Relaxed surfaces of MgC20N2F28 (P-1)

Miller indices refer to the conventional cell with roughly a = 6.8 Å, b = 10.0 Å, c = 10.5 Å, alpha = 61.9°, beta = 85.5°, gamma = 74.1°. A slab's termination, or an adsorbate's site, needn't be the most stable one. Unless it was free, the lattice is the bulk crystal's, which may come from another functional.

A (011) slab (40 C, 56 F, 2 Mg and 4 N atoms), relaxed in r2SCAN+rVV10:
102
Lattice="6.5909 0 0 1.978 10.3824 0 0 0 31.7405" pbc="T T F"
F 5.703 0.435 7.13
F 5.227 9.867 7.813
C 5.077 0.914 8.198
F 1.509 6.15 8.2
C 3.824 0.435 8.549
F 6.872 2.373 8.64
C 5.675 1.891 8.979
F 3.792 7.188 8.992
F 8.096 8.704 9.04
C 1.17 5.967 9.464
F 6.446 6.038 9.574
C 3.17 0.946 9.66
F 1.504 4.644 9.755
F 1.946 0.488 9.921
C 5.019 2.364 10.103
C 3.428 6.853 10.217
C 7.96 8.331 10.322
F 3.834 5.524 10.397
C 3.747 1.919 10.488
C 1.895 6.884 10.518
F 6.665 8.419 10.638
F 5.628 3.309 10.833
F 4.117 7.566 11.083
F 2.032 9.203 11.076
N 3.068 2.537 11.541
Mg 2.421 4.418 11.692
N 1.724 6.285 11.804
F 4.701 10.004 12.287
F 0.675 1.291 12.354
F 5.753 5.511 12.477
F 4.708 0.363 12.671
C 2.926 1.943 12.832
C 7.625 6.903 12.849
C 3.423 0.484 13.016
F 1.015 3.345 12.98
C 1.404 2.013 13.179
C 6.348 6.455 13.216
F 2.828 8.331 13.454
F 3.395 4.169 13.579
F 5.017 2.737 13.695
C 1.602 7.87 13.692
C 3.71 2.839 13.859
F 3.312 0.119 14.306
C 5.676 6.92 14.334
F 1.071 1.718 14.424
F 4.485 6.427 14.672
C 7.525 8.37 14.799
F 3.416 2.66 15.132
C 6.267 7.891 15.126
F 1.611 4.92 15.531
F 8.093 9.3 15.569
F 5.749 3.966 16.172
F 5.639 8.345 16.209
F 1.857 0.223 16.608
C 7.574 5.374 16.614
C 6.317 4.896 16.941
F 2.766 6.838 17.069
F 4.201 1.165 17.317
F 1.96 2.764 17.435
C 1.575 6.345 17.406
C 1.562 0.044 17.881
F 0.255 0.146 18.046
C 5.649 5.395 18.049
F 3.856 9.096 18.162
F 4.422 4.934 18.286
C 7.493 6.81 18.524
C 3.869 0.87 18.561
C 1.849 2.399 18.724
F 6.235 9.92 18.76
C 2.346 0.94 18.908
C 6.216 6.362 18.891
F 0.564 2.52 19.07
F 1.497 7.754 19.263
F 4.598 1.592 19.387
F 2.549 3.261 19.453
N 5.527 6.98 19.937
Mg 4.829 8.848 20.049
N 2.205 0.346 20.2
F 5.218 4.062 20.665
F 3.134 5.699 20.658
F 8.213 9.957 20.907
F 7.177 4.846 21.103
C 5.356 6.381 21.223
C 1.526 0.964 21.253
F 3.416 7.741 21.344
C 5.881 4.934 21.418
C 3.823 6.412 21.524
C 0.253 0.519 21.637
F 3.327 2.395 21.82
F 5.746 8.621 21.986
C 2.102 1.937 22.08
F 7.396 7.227 22.167
C 6.081 7.298 22.277
F 5.745 4.562 22.7
F 3.459 6.077 22.749
C 6.188 0.992 22.762
F 4.992 0.51 23.1
C 1.449 2.448 23.191
C 6.786 1.969 23.543
F 5.741 7.116 23.541
F 2.023 3.398 23.927
F 6.16 2.448 24.611

A (110) slab (40 C, 56 F, 2 Mg and 4 N atoms), relaxed in r2SCAN+rVV10:
102
Lattice="10.3393 0 0 4.0368 9.4526 0 0 0 25.4274" pbc="T T F"
F 4.792 5.248 7.127
F 10.175 1.753 7.455
F 12.283 4.83 7.491
F 5.14 0.017 7.558
F 7.482 1.673 7.606
F 9.617 4.791 7.866
F 6.496 6.175 8.055
C 5.494 5.332 8.237
F 3.231 7.082 8.197
F 6.074 4.072 8.424
F 3.936 1.524 8.545
C 4.414 0.215 8.641
C 9.576 1.48 8.613
F 7.383 8.888 8.595
C 8.194 1.435 8.708
C 11.816 4.682 8.727
C 10.44 4.643 8.903
F 10.822 8.032 8.943
C 3.91 6.982 9.336
F 4.838 7.957 9.348
C 4.593 5.596 9.489
N 3.753 4.451 9.633
F 1.334 1.307 9.672
C 10.343 1.253 9.745
C 2.37 4.536 9.798
C 7.526 1.17 9.911
Mg 4.96 2.88 9.893
F 9.064 7.219 9.908
C 5.278 0.13 9.954
N 6.135 1.272 9.997
C 9.994 8.187 9.98
C 9.91 4.41 10.162
F 8.591 4.332 10.326
F 13.402 7.218 10.342
F 6.599 6.415 10.647
C 5.519 5.668 10.757
C 8.341 0.947 11.029
C 9.725 0.98 10.953
F 5.978 4.375 11.013
F 3.799 1.563 11.147
C 12.126 4.307 11.051
F 10.696 7.998 11.093
C 4.325 0.262 11.189
C 10.757 4.224 11.242
F 7.318 8.907 11.219
F 4.844 6.03 11.834
F 10.469 0.758 12.039
F 2.58 4.116 12.114
F 7.794 0.697 12.216
F 4.977 0.168 12.33
F 10.249 3.937 12.44
F 7.465 3.274 12.987
F 12.737 7.043 13.097
F 9.92 6.515 13.211
F 4.794 3.095 13.313
F 7.245 6.454 13.388
F 2.531 1.182 13.593
C 6.957 2.987 14.185
C 3.05 6.949 14.238
F 4.093 7.757 14.209
F 3.576 5.648 14.28
F 11.055 8.666 14.334
F 1.396 2.837 14.415
C 5.588 2.905 14.376
C 9.372 6.265 14.399
C 7.989 6.231 14.474
C 1.855 1.544 14.671
F 0.775 0.796 14.78
F 9.123 2.88 15.101
F 8.348 9.446 15.086
C 7.803 2.801 15.266
N 11.578 5.939 15.431
C 11.757 8.477 15.447
Mg 2.415 4.331 15.534
C 10.188 6.041 15.516
C 12.435 7.081 15.473
F 12.687 9.445 15.519
C 5.005 2.675 15.629
C 7.37 5.959 15.683
N 3.622 2.76 15.794
F 6.041 5.904 15.755
C 2.782 1.615 15.938
C 3.464 0.229 16.091
F 6.574 8.707 16.08
C 7.274 2.569 16.525
F 10.928 8.632 16.484
C 5.898 2.53 16.7
C 9.52 5.776 16.72
C 8.138 5.732 16.814
C 13.3 6.996 16.787
F 4.028 7.776 16.832
F 3.439 5.687 16.883
F 11.64 3.14 17.003
F 4.144 0.129 17.23
C 1.881 1.879 17.19
F 0.878 1.037 17.373
F 8.097 2.421 17.561
F 10.232 5.538 17.822
F 5.431 2.381 17.937
F 12.574 7.194 17.869
F 7.539 5.459 17.972
F 2.582 1.964 18.301

A (100) slab (40 C, 56 F, 2 Mg and 4 N atoms), relaxed in r2SCAN+rVV10:
102
Lattice="9.7631 0 0 4.5712 9.206 0 0 0 31.2347" pbc="T T F"
F 8.599 8.618 7.205
F 11.081 7.623 7.72
C 8.842 7.993 8.354
C 10.107 7.484 8.612
F 6.628 8.325 9.016
C 7.839 7.834 9.297
F 6.736 4.866 9.662
C 10.347 6.833 9.812
F 4.635 6.378 9.925
F 11.563 6.35 10.069
C 8.041 7.185 10.522
C 9.334 6.698 10.749
F 1.707 1.104 11.016
C 6.623 4.683 10.979
F 2.354 3.176 11.085
F 10.023 2.706 11.229
F 5.704 3.726 11.182
C 4.743 6.337 11.237
F 7.79 4.231 11.431
N 7.028 7.15 11.483
C 1.468 2.347 11.611
F 3.8 5.559 11.735
C 6.209 6 11.695
F 4.445 7.632 11.684
F 9.631 6.087 11.897
Mg 6.167 8.656 12.461
F 3.363 0.587 12.94
F 7.927 1.946 13.084
F 3.969 2.663 13.077
C 1.564 2.141 13.16
C 6.208 5.771 13.241
N 0.795 0.976 13.473
C 3.058 1.82 13.523
F 11.768 4.457 13.484
F 10.163 8.251 13.465
F 9.699 3.842 13.585
F 5.367 4.867 13.709
F 7.414 5.516 13.703
F 5.82 6.993 13.817
C 10.942 3.468 13.868
F 12.639 7.234 13.914
C 8.265 1.408 14.253
C 9.578 0.959 14.466
C 10.409 7.573 14.586
F 3.217 1.655 14.823
C 11.678 7.071 14.82
F 6.042 1.738 14.983
C 7.275 1.284 15.216
F 11.04 3.349 15.196
F 8.207 7.898 15.283
C 9.42 7.396 15.541
C 9.809 0.322 15.694
F 8.189 4.369 16.039
C 11.954 6.434 16.019
F 5.83 9.026 15.952
F 3.423 5.98 16.251
C 7.551 0.647 16.414
F 6.249 6.063 16.411
C 8.82 0.145 16.648
C 9.652 6.759 16.768
C 10.964 6.31 16.981
F 6.59 0.484 17.321
F 3.645 0.725 17.418
C 8.287 4.25 17.367
F 2.052 2.202 17.532
F 4.099 2.851 17.526
F 9.53 3.876 17.65
C 6.408 5.898 17.711
F 7.461 3.261 17.75
N 8.671 6.742 17.762
F 13.637 8.673 17.769
C 3.258 1.947 17.994
C 7.902 5.577 18.075
F 5.497 5.055 18.157
F 11.302 5.772 18.151
F 6.103 7.131 18.295
Mg 7.87 8.268 18.773
F 9.598 1.631 19.337
C 3.257 1.718 19.54
F 5.666 2.159 19.499
F 5.021 0.086 19.551
C 7.998 5.371 19.624
N 2.438 0.568 19.752
F 11.439 3.487 19.804
C 4.723 1.381 19.998
F 9.206 5.012 20.005
F 3.762 3.992 20.053
F 7.112 4.542 20.15
F 7.759 6.615 20.218
C 2.843 3.035 20.255
C 9.895 1.02 20.486
C 1.425 0.533 20.713
F 7.666 1.368 21.166
F 4.83 1.34 21.31
C 8.882 0.885 21.423
F 2.729 2.852 21.573
C 6.198 9.09 21.938
F 7.409 8.599 22.219
C 9.122 0.234 22.623
C 5.196 8.931 22.881
F 8.148 0.095 23.514
F 5.438 8.306 24.029

A (001) slab (40 C, 56 F, 2 Mg and 4 N atoms), relaxed in r2SCAN+rVV10:
102
Lattice="6.5909 0 0 2.4168 9.4593 0 0 0 33.5583" pbc="T T F"
F 6.109 4.446 7.124
F 6.806 6.415 7.671
C 6.05 5.394 8.071
F 4.788 5.822 8.14
F 1.789 3.561 8.466
F 6.043 2.466 8.937
F 2.198 5.552 9.168
C 1.453 4.482 9.353
C 6.525 4.828 9.44
F 4.423 3.699 9.644
F 7.464 8.099 9.611
C 5.728 3.496 9.701
F 3.686 0.949 9.756
C 6.23 8.075 10.111
C 5.538 9.276 10.181
F 1.814 3.969 10.605
N 6.377 5.662 10.593
C 5.676 6.868 10.564
C 4.271 9.317 10.74
F 1.211 1.02 10.854
F 5.995 3.095 11.009
C 4.397 6.962 11.129
C 3.702 8.155 11.235
F 3.817 5.855 11.61
F 2.514 8.204 11.837
Mg 7.003 4.597 12.171
F 4.969 1.069 12.573
F 3.637 3.401 12.757
C 3.777 1.11 13.166
C 3.072 2.298 13.262
F 8.008 6.145 13.275
F 6.286 8.251 13.569
F 5.622 5.248 13.726
C 5.631 9.406 13.665
C 1.792 2.386 13.828
N 1.068 3.579 13.77
C 4.37 9.444 14.237
C 1.253 1.18 14.3
F 3.037 5.572 14.594
C 1.731 5.774 14.58
F 3.83 8.318 14.707
F 6.618 1.15 14.819
C 7.53 4.453 14.895
C 6.01 4.801 14.995
F 5.277 3.736 15.249
F 8.037 6.818 15.336
F 5.684 5.764 15.838
F 2.718 3.584 16.231
C 1.429 3.934 16.275
F 6.606 8.919 16.357
F 0.735 2.878 16.686
F 4.756 1.48 16.873
F 1.301 4.899 17.202
C 4.061 0.424 17.284
F 2.772 0.775 17.327
F 2.223 8.053 17.721
F 6.461 7 18.223
F 0.214 0.622 18.309
C 8.488 9.017 18.563
F 5.464 3.209 18.74
C 6.968 9.365 18.663
F 4.077 5.5 18.852
C 6.176 8.044 18.978
F 4.87 8.246 18.965
C 4.237 3.178 19.258
C 3.537 4.374 19.321
C 3.699 1.972 19.731
N 4.422 0.779 19.789
F 2.285 8.57 19.832
C 2.277 4.412 19.894
F 1.621 5.567 19.989
C 2.419 2.06 20.296
F 6.49 7.673 20.283
C 1.714 3.249 20.392
F 1.853 0.957 20.801
F 7.112 3.29 20.985
Mg 7.495 9.221 21.388
F 5.393 5.614 21.722
F 4.09 7.963 21.948
C 4.205 5.663 22.323
C 3.511 6.856 22.429
F 6.086 1.264 22.549
F 4.28 3.339 22.705
C 3.636 4.501 22.819
F 3.676 0.389 22.953
C 2.231 6.95 22.995
N 8.121 8.156 22.966
C 2.369 4.542 23.378
C 1.677 5.743 23.447
F 1.805 3.41 23.803
F 1.067 0.66 23.914
C 6.353 0.862 23.857
F 7.034 5.719 23.947
C 7.973 8.989 24.118
C 6.454 9.336 24.205
F 5.709 8.266 24.39
F 6.038 1.892 24.621
F 3.702 0.798 25.092
F 3.119 7.996 25.419
C 8.448 8.424 25.487
F 7.692 7.403 25.887
F 8.389 9.372 26.435

A (111) slab (40 C, 56 F, 2 Mg and 4 N atoms), relaxed in r2SCAN+rVV10:
102
Lattice="10.3393 0 0 -3.6417 9.9219 0 0 0 26.882" pbc="T T F"
F 1.564 4.257 7.145
F 3.231 2.292 7.526
F -0.255 3.229 7.661
F 1.441 1.099 7.752
C 0.822 3.823 8.146
F 6.502 5.838 8.068
F 3.814 5.657 8.197
C 2.349 1.826 8.417
C 5.929 4.92 8.846
F 0.363 4.968 8.803
C 4.55 4.818 8.928
F 3.001 1.014 9.245
C 1.664 2.992 9.184
C 6.721 4.067 9.599
F 8.049 4.175 9.555
F -0.334 1.701 9.791
C 3.906 3.883 9.751
N 2.517 3.893 9.896
F -1.63 8.29 9.928
F 1.211 8.912 9.97
F 2.429 7.132 10.221
F 6.043 8.085 10.196
C 0.69 2.397 10.252
C 6.127 3.132 10.431
C 4.744 3.051 10.505
Mg 1.346 5.283 10.72
C -2.113 7.445 10.836
F 0.138 3.491 10.937
C 6.849 7.33 10.944
C 1.901 8.249 10.876
F 1.325 1.684 11.158
F 6.891 2.335 11.178
F 2.939 8.978 11.247
F 4.222 2.152 11.336
N 0.151 6.704 11.455
C -1.234 6.686 11.623
C 6.299 6.401 11.812
F 4.978 6.262 11.892
F -0.462 9.601 11.894
C 0.991 7.708 12.031
C -1.838 5.761 12.487
F 2.418 5.849 12.489
C 7.129 5.597 12.576
F 9.216 1.812 12.747
C 0.299 8.907 12.732
C 1.908 7 13.092
F -3.075 9.819 13.142
F -1.063 4.964 13.235
F 1.221 9.742 13.242
F 7.479 0.704 13.37
F 6.603 4.659 13.362
F 3.828 3.732 13.52
F 2.952 7.688 13.512
F 1.154 3.427 13.647
F 5.568 8.571 13.64
F -0.475 8.494 13.74
C 8.523 1.391 13.79
F 1.214 6.579 14.135
C 6.49 9.406 14.15
C 3.301 2.794 14.306
F 8.012 2.542 14.393
C 1.929 2.63 14.395
C 9.44 0.683 14.851
F 5.453 2.129 14.99
F -3.088 8.712 14.988
C 4.131 1.99 15.07
C 1.326 1.705 15.259
N -0.06 1.687 15.427
F 6.209 6.239 15.546
F 3.85 9.335 15.634
F 3.539 6.056 15.704
F -1.233 6.707 15.724
C 3.582 1.061 15.938
F -0.047 4.9 15.945
C 8.53 0.142 16.006
C 2.204 0.946 16.046
Mg 9.084 3.108 16.162
C 5.687 5.34 16.377
C 4.304 5.259 16.451
C -0.598 5.994 16.63
F 4.387 0.306 16.686
F 8.001 1.259 16.661
F 5.578 9.401 16.912
F 1.721 0.101 16.954
N 7.914 4.498 16.986
C 6.525 4.508 17.131
F 0.425 6.69 17.091
F 2.382 4.216 17.327
C 3.71 4.324 17.283
F 7.43 7.377 17.637
C -1.573 5.4 17.698
C 4.501 3.471 18.036
C 5.881 3.574 17.954
F -0.271 3.423 18.079
C -2.258 6.565 18.465
F 6.616 2.734 18.685
C -0.731 4.568 18.736
F 3.929 2.554 18.813
F -1.349 7.292 19.13
F 0.346 5.162 19.221
F 7.2 6.099 19.356
F -1.472 4.134 19.737

A (012) slab (60 C, 84 F, 3 Mg and 6 N atoms), relaxed in r2SCAN+rVV10:
153
Lattice="6.5909 0 0 -2.196 17.0026 0 0 0 33.3055" pbc="T T F"
F 6.048 1.392 7.166
F 3.935 15.755 7.664
F 1.809 0.068 7.854
C 5.978 1.698 8.471
F 0.098 2.807 8.668
F 4.703 1.971 8.756
C 3.58 16.215 8.853
F 2.265 16.346 8.89
C 1.444 0.343 9.096
C 6.503 0.521 9.339
F 2.141 1.372 9.531
F 1.54 10.213 9.541
F 3.888 15.197 9.753
F 2.7 12.647 9.902
F -0.357 16.252 9.873
C 0.909 11.154 10.233
C 1.503 12.391 10.432
F -0.916 9.717 10.597
N 6.329 0.612 10.754
C -0.345 10.907 10.771
F 0.847 3.195 11.206
C 0.843 13.355 11.176
F 1.449 14.538 11.347
C 5.641 1.659 11.369
C -1.003 11.898 11.484
C 6.206 2.916 11.628
Mg -1.778 15.919 11.56
F 3.774 0.258 11.721
C -0.43 13.154 11.726
C 4.363 1.445 11.904
F 4.363 11.626 11.933
C 5.53 3.897 12.339
F 2.015 9.377 12.26
N -1.114 14.207 12.339
C 3.682 2.401 12.638
F -0.485 5.074 12.584
C 4.265 3.641 12.844
F 1.855 6.737 12.777
F 4.206 7.897 12.949
F 2.493 2.132 13.176
F 3.426 15.617 13.204
F -0.786 16.629 13.311
F 3.637 4.563 13.572
C 1.861 9.668 13.561
F 3.089 13.52 13.666
F 0.565 9.923 13.771
F 2.539 10.783 13.815
C -1.251 14.324 13.757
C 1.563 7.2 13.978
C 3.818 14.554 14.03
F 0.256 7.369 14.075
F 0.84 15.44 14.109
C 3.87 8.25 14.175
C -0.466 15.609 14.208
C 2.348 8.483 14.437
F -1.447 12.033 14.419
F 0.535 12.875 14.392
F 4.597 9.286 14.543
F 6.238 1.232 14.649
C -0.751 13.144 14.633
F 1.879 6.178 14.873
F 0.78 3.669 15.048
F 4.256 7.189 15.005
F 3.49 14.907 15.26
C 5.598 2.156 15.363
F -0.756 16.078 15.406
C -0.412 3.395 15.578
F 3.782 0.699 15.656
C 4.338 1.892 15.873
N 2.203 8.601 15.855
F -0.865 13.458 15.935
C 5.494 4.346 16.317
F 3.284 11.195 16.3
F -0.514 5.537 16.495
C 1.497 9.644 16.458
C 3.656 2.867 16.585
Mg 2.856 6.885 16.653
C 2.055 10.904 16.721
C 4.214 4.127 16.847
F -0.366 8.234 16.811
F 2.427 2.575 17.005
C 0.218 9.425 16.989
F -0.014 0.313 17.37
C 1.373 11.879 17.432
N 3.509 5.169 17.45
F 1.93 13.072 17.649
C -0.468 10.376 17.727
C 0.113 11.615 17.942
F 4.272 14.696 17.899
F 0.026 15.866 18.046
F 1.455 6.582 18.3
F 4.931 10.102 18.257
F 3.832 7.593 18.432
C 6.462 0.627 18.673
F -0.527 12.539 18.656
F 1.115 4.485 18.762
F 5.176 0.896 18.913
F 0.567 1.738 18.887
C 3.364 5.288 18.868
C 1.841 5.521 19.13
C 3.982 15.165 19.098
F 5.455 6.402 19.231
F 2.675 15.334 19.196
C 4.148 6.571 19.327
C -0.303 16.22 19.275
F 3.173 2.988 19.491
F 5.146 3.848 19.535
C -1.825 16.45 19.549
F 2.622 0.251 19.639
C 3.851 4.103 19.744
F 2.074 9.208 19.734
F 4.301 14.144 19.995
F 3.218 11.638 20.13
F 0.09 15.156 20.102
F 1.505 5.874 20.357
F 3.856 7.034 20.529
C 1.446 10.129 20.462
F -0.395 8.697 20.721
C 2.029 11.369 20.667
F 3.696 4.394 21.046
C 0.181 9.874 20.966
N -1.962 16.567 20.967
F 1.348 2.145 21.373
C 1.348 12.325 21.402
C 6.141 0.617 21.579
F 1.938 13.513 21.585
C -0.495 10.855 21.678
Mg -1.297 14.854 21.745
C 0.123 1.873 21.822
C 0.07 12.111 21.936
F 2.066 16.235 21.958
C 4.868 0.416 22.13
F 4.864 10.575 22.099
C 6.056 2.864 22.535
N -0.618 13.159 22.552
F 0.036 4.054 22.708
C 4.208 1.379 22.874
C 4.802 2.616 23.073
F 3.011 1.123 23.403
F 3.872 14.521 23.433
F -0.373 15.577 23.552
F 4.172 3.558 23.765
F 3.57 12.399 23.775
C -0.792 13.25 23.967
C 4.267 13.427 24.209
F 1.25 14.428 24.415
F 1.008 11.8 24.55
C -0.065 14.558 24.453
F -0.978 10.964 24.637
C -0.267 12.072 24.835
F 3.903 13.703 25.452
F -0.42 15.018 25.641
F -0.337 12.379 26.139

A (101) slab (60 C, 84 F, 3 Mg and 6 N atoms), relaxed in r2SCAN+rVV10:
153
Lattice="9.7631 0 0 2.9397 11.6043 0 0 0 33.5732" pbc="T T F"
F 6.864 2.158 7.334
F 8.652 6.717 7.496
F 11.179 5.705 7.56
F 5.84 0.346 7.922
C 10.18 5.046 8.139
C 8.892 5.561 8.11
C 6.731 1.267 8.318
F 4.677 3.195 8.329
F 7.905 0.658 8.479
C 7.865 4.86 8.721
F 6.635 5.38 8.678
F 1.895 3.351 8.822
C 10.419 3.841 8.78
F 3.861 1.498 9.379
C 4.782 2.443 9.406
C 9.378 3.157 9.391
C 8.065 3.642 9.384
C 6.26 1.951 9.631
F 9.665 2.013 10.013
N 7.03 3.052 10.11
F 4.443 3.273 10.486
F 8.392 11.473 10.652
C 6.261 0.904 10.79
F 7.473 0.471 11.068
F 6.318 5.924 11.442
Mg 6.125 3.739 11.739
F 5.824 1.59 11.936
F 2.939 1.724 12.246
F 11.354 9.831 12.361
F 10.252 2.867 12.514
F 4.85 7.134 12.484
C 6.061 6.634 12.618
F 6.938 7.625 12.645
F 7.919 4.372 12.767
C 1.968 1.078 12.892
C 0.714 1.654 13.019
F 10.342 8.036 13.014
N 5.353 4.485 13.42
C 11.257 8.953 13.363
F 6.386 10.933 13.411
F 2.665 8.336 13.48
F 9.242 10.933 13.451
C 5.163 11.46 13.491
C 9.485 0.975 13.705
F 2.731 5.525 13.72
F 8.279 1.549 13.789
C 6.152 5.61 13.797
C 7.643 5.119 13.912
F 8.571 6.058 13.96
C 4.167 10.815 14.212
C 4.389 3.922 14.26
C 12.635 11.34 14.33
C 3.082 4.417 14.369
F 8.441 9.218 14.478
C 9.368 10.156 14.512
C 10.848 9.658 14.687
F 5.845 2.145 14.81
F 4.488 9.671 14.814
C 4.634 2.706 14.912
F 7.805 4.296 14.932
C 2.106 3.769 15.112
C 5.794 6.333 15.122
F 4.573 6.856 15.091
N 11.637 10.771 15.122
F 10.64 4.279 15.207
F 6.665 7.329 15.356
C 3.664 2.024 15.628
F 9.06 10.958 15.609
C 2.394 2.567 15.738
F 10.07 7.589 15.747
C 10.884 8.624 15.855
F 2.342 8.189 16.094
F 3.927 0.84 16.179
F 5.851 5.492 16.16
F 1.447 1.922 16.414
F 8.122 2.053 16.567
Mg 10.774 11.486 16.787
F 10.486 9.315 17.006
F 7.398 9.446 17.159
F 2.994 5.877 17.413
F 4.919 10.528 17.394
F 6.503 3.179 17.479
C 7.724 2.744 17.718
F 8.538 3.779 17.826
C 6.451 8.801 17.836
C 5.182 9.345 17.946
F 9.548 0.41 17.964
F 2.18 4.04 18.218
F 7.968 7.09 18.366
N 6.972 0.597 18.451
F 4.272 4.512 18.482
C 3.051 5.036 18.451
C 6.739 7.599 18.461
F 10.803 7.072 18.641
C 4.211 8.662 18.661
F 4.357 1.697 18.759
F 3.001 9.224 18.764
C 7.761 1.71 18.886
C 9.24 1.212 19.061
F 10.168 2.151 19.095
C 5.974 0.028 19.244
C 5.764 6.951 19.204
C 4.456 7.446 19.313
C 4.678 0.553 19.362
F 10.038 5.31 19.613
C 10.965 6.249 19.661
C 2.693 5.759 19.777
F 10.33 9.819 19.784
F 6.114 5.843 19.853
C 9.124 10.394 19.868
F 9.366 0.435 20.123
F 6.18 3.032 20.093
C 6.622 11.513 20.082
F 2.459 0.436 20.162
C 7.351 2.415 20.21
N 3.493 6.883 20.154
F 8.267 3.332 20.559
C 8.131 9.714 20.554
C 6.877 10.29 20.681
F 10.69 6.996 20.807
F 1.907 3.743 20.928
C 2.784 4.734 20.955
F 3.995 4.234 21.089
F 8.356 8.502 21.059
F 7.255 1.537 21.212
F 5.907 9.644 21.327
F 3.021 9.779 21.637
Mg 2.72 7.629 21.834
F 2.527 5.444 22.131
F 11.136 10.897 22.505
C 12.347 10.464 22.784
F 3.393 11.5 22.921
F 4.402 8.095 23.087
N 11.578 8.316 23.463
F 8.944 9.355 23.56
C 2.585 9.417 23.942
C 10.543 7.726 24.189
C 9.23 8.211 24.182
C 4.063 8.925 24.168
F 4.984 9.871 24.194
C 8.19 7.527 24.793
F 6.95 8.017 24.751
F 2.21 5.988 24.895
C 10.743 6.508 24.852
F 10.703 10.71 25.094
F 4.169 8.173 25.244
C 11.878 10.101 25.255
C 8.428 6.322 25.435
C 9.716 5.807 25.463
F 3.005 11.022 25.652
F 7.429 5.664 26.013
F 9.956 4.651 26.077
F 11.745 9.21 26.239
